Relaxed crystal structures

LiFe2P2 (I4/mmm), relaxed in r2SCAN:
{"group": "I4/mmm", "cell": {"a": 3.691, "c": 9.25}, "sites": [["Li", "2a", 0, 0, 0], ["Fe", "4d", 0, 0.5, 0.25], ["P", "4e", 0, 0, 0.3779]]}

LiCeCu2P2 (P-3m1), relaxed in r2SCAN:
{"group": "P-3m1", "cell": {"a": 4.017, "c": 6.787}, "sites": [["Li", "1a", 0, 0, 0], ["Ce", "1b", 0, 0, 0.5], ["Cu", "2d", "1/3", "2/3", 0.1575], ["P", "2d", "1/3", "2/3", 0.773]]}

Li5SnP3 (C2/c), relaxed in r2SCAN:
{"group": "C2/c", "cell": {"a": 13.312, "b": 5.98, "c": 8.451, "beta": 108.34}, "sites": [["Li", "4e", 0, 0.25, 0.25], ["Li", "8f", 0.1648, 0.2555, 0.5719], ["Li", "8f", 0.1707, 0.2555, 0.091], ["Sn", "4e", 0, 0.7354, 0.25], ["P", "4a", 0, 0, 0], ["P", "8f", 0.1644, 0.4864, 0.8275]]}

Li5Cu4P6 (Immm), relaxed in r2SCAN:
{"group": "Immm", "cell": {"a": 3.851, "b": 8.664, "c": 12.643}, "sites": [["Li", "2a", 0, 0, 0], ["Li", "4h", 0, 0.1735, 0.5], ["Li", "4i", 0, 0, 0.2791], ["Cu", "8l", 0, 0.2674, 0.1736], ["P", "4j", 0.5, 0, 0.4144], ["P", "8l", 0, 0.3753, 0.3501]]}

LiRuP (P4/nmm), relaxed in r2SCAN:
{"group": "P4/nmm", "origin": 2, "cell": {"a": 3.96, "c": 5.834}, "sites": [["Li", "2c", 0.25, 0.25, 0.3503], ["Ru", "2a", 0.75, 0.25, 0], ["P", "2c", 0.25, 0.25, 0.7916]]}
